Relaxed crystal structures

Zn2TeSe (I-42d), relaxed in HSE06:
{"group": "I-42d", "cell": {"a": 5.924, "c": 11.833}, "sites": [["Se", "4a", 0, 0, 0], ["Te", "4b", 0, 0, 0.5], ["Zn", "8d", 0.2265, 0.25, 0.125]]}

CuZn2AlSe4 (I-42m), relaxed in HSE06:
{"group": "I-42m", "cell": {"a": 5.671, "c": 11.215}, "sites": [["Cu", "2a", 0, 0, 0], ["Al", "2b", 0, 0, 0.5], ["Zn", "4d", 0, 0.5, 0.25], ["Se", "8i", 0.2537, 0.2537, 0.1218]]}

Zn3Te2Se (I-4m2), relaxed in HSE06:
{"group": "I-4m2", "cell": {"a": 4.254, "c": 17.91}, "sites": [["Se", "2a", 0, 0, 0], ["Te", "4e", 0, 0, 0.3374], ["Zn", "4f", 0, 0.5, 0.0752], ["Zn", "2d", 0, 0.5, 0.75]]}

Zn15GeSe16 (I-43m), relaxed in HSE06:
{"group": "I-43m", "cell": {"a": 11.483}, "sites": [["Ge", "2a", 0, 0, 0], ["Zn", "6b", 0, 0.5, 0.5], ["Zn", "24g", 0.2531, 0.2531, 0.0001], ["Se", "8c", 0.1351, 0.1351, 0.1351], ["Se", "24g", 0.3766, 0.3766, 0.1258]]}

Mg3Zn3Te4Se2 (P-4m2), relaxed in HSE06:
{"group": "P-4m2", "cell": {"a": 4.351, "c": 18.286}, "sites": [["Mg", "1a", 0, 0, 0], ["Se", "2g", 0, 0.5, 0.0776], ["Mg", "2f", 0.5, 0.5, 0.1555], ["Te", "2g", 0, 0.5, 0.7513], ["Zn", "2e", 0, 0, 0.3323], ["Te", "2g", 0, 0.5, 0.4162], ["Zn", "1c", 0.5, 0.5, 0.5]]}

Mg5Zn5Te6Se4 (P-4m2), relaxed in HSE06:
{"group": "P-4m2", "cell": {"a": 4.329, "c": 30.295}, "sites": [["Mg", "1a", 0, 0, 0], ["Se", "2g", 0, 0.5, 0.0471], ["Mg", "2f", 0.5, 0.5, 0.0943], ["Se", "2g", 0, 0.5, 0.8584], ["Mg", "2e", 0, 0, 0.1891], ["Te", "2g", 0, 0.5, 0.2457], ["Zn", "2f", 0.5, 0.5, 0.2965], ["Te", "2g", 0, 0.5, 0.6526], ["Zn", "2e", 0, 0, 0.3982], ["Te", "2g", 0, 0.5, 0.4491], ["Zn", "1c", 0.5, 0.5, 0.5]]}

MgZnTeSe (P3m1), relaxed in HSE06:
{"group": "P3m1", "cell": {"a": 4.29, "c": 20.909}, "sites": [["Te", "1a", 0, 0, 0], ["Zn", "1b", "1/3", "2/3", 0.0443], ["Te", "1b", "1/3", "2/3", 0.1714], ["Zn", "1c", "2/3", "1/3", 0.215], ["Te", "1c", "2/3", "1/3", 0.3422], ["Zn", "1a", 0, 0, 0.3862], ["Se", "1a", 0, 0, 0.5047], ["Mg", "1b", "1/3", "2/3", 0.5421], ["Se", "1b", "1/3", "2/3", 0.6657], ["Mg", "1c", "2/3", "1/3", 0.7042], ["Se", "1c", "2/3", "1/3", 0.8277], ["Mg", "1a", 0, 0, 0.8659]]}

Mg3Zn3Te3Se2S (P3m1), relaxed in HSE06:
{"group": "P3m1", "cell": {"a": 4.258, "c": 20.735}, "sites": [["Te", "1a", 0, 0, 0], ["Zn", "1b", "1/3", "2/3", 0.0455], ["Te", "1b", "1/3", "2/3", 0.1736], ["Zn", "1c", "2/3", "1/3", 0.2184], ["Te", "1c", "2/3", "1/3", 0.3466], ["Zn", "1a", 0, 0, 0.3918], ["Se", "1a", 0, 0, 0.5112], ["Mg", "1b", "1/3", "2/3", 0.5501], ["S", "1b", "1/3", "2/3", 0.6685], ["Mg", "1c", "2/3", "1/3", 0.7008], ["Se", "1c", "2/3", "1/3", 0.8254], ["Mg", "1a", 0, 0, 0.8647]]}

MgZnTeSe (R3m), relaxed in HSE06:
{"group": "R3m", "cell": {"a": 4.29, "c": 83.618}, "sites": [["Te", "3a", 0, 0, 0], ["Zn", "3a", 0, 0, 0.3444], ["Te", "3a", 0, 0, 0.3762], ["Zn", "3a", 0, 0, 0.7204], ["Te", "3a", 0, 0, 0.7522], ["Zn", "3a", 0, 0, 0.0965], ["Te", "3a", 0, 0, 0.1283], ["Zn", "3a", 0, 0, 0.4727], ["Se", "3a", 0, 0, 0.5023], ["Mg", "3a", 0, 0, 0.845], ["Se", "3a", 0, 0, 0.8759], ["Mg", "3a", 0, 0, 0.2189], ["Se", "3a", 0, 0, 0.2497], ["Mg", "3a", 0, 0, 0.5927], ["Se", "3a", 0, 0, 0.6236], ["Mg", "3a", 0, 0, 0.9665]]}

MgZnTeSe (R3m), relaxed in HSE06:
{"group": "R3m", "cell": {"a": 4.297, "c": 62.529}, "sites": [["Te", "3a", 0, 0, 0], ["Zn", "3a", 0, 0, 0.348], ["Te", "3a", 0, 0, 0.3906], ["Zn", "3a", 0, 0, 0.7383], ["Te", "3a", 0, 0, 0.781], ["Zn", "3a", 0, 0, 0.129], ["Se", "3a", 0, 0, 0.1687], ["Mg", "3a", 0, 0, 0.8476], ["Se", "3a", 0, 0, 0.8889], ["Mg", "3a", 0, 0, 0.2347], ["Se", "3a", 0, 0, 0.276], ["Mg", "3a", 0, 0, 0.9549]]}

MgZnTeSe (R3m), relaxed in HSE06:
{"group": "R3m", "cell": {"a": 4.297, "c": 104.101}, "sites": [["Te", "3a", 0, 0, 0], ["Zn", "3a", 0, 0, 0.6755], ["Te", "3a", 0, 0, 0.7011], ["Zn", "3a", 0, 0, 0.3764], ["Te", "3a", 0, 0, 0.402], ["Zn", "3a", 0, 0, 0.0774], ["Te", "3a", 0, 0, 0.103], ["Zn", "3a", 0, 0, 0.7784], ["Te", "3a", 0, 0, 0.804], ["Zn", "3a", 0, 0, 0.4795], ["Se", "3a", 0, 0, 0.5033], ["Mg", "3a", 0, 0, 0.844], ["Se", "3a", 0, 0, 0.8688], ["Mg", "3a", 0, 0, 0.5429], ["Se", "3a", 0, 0, 0.5677], ["Mg", "3a", 0, 0, 0.9085], ["Se", "3a", 0, 0, 0.9333], ["Mg", "3a", 0, 0, 0.6074], ["Se", "3a", 0, 0, 0.6322], ["Mg", "3a", 0, 0, 0.9729]]}
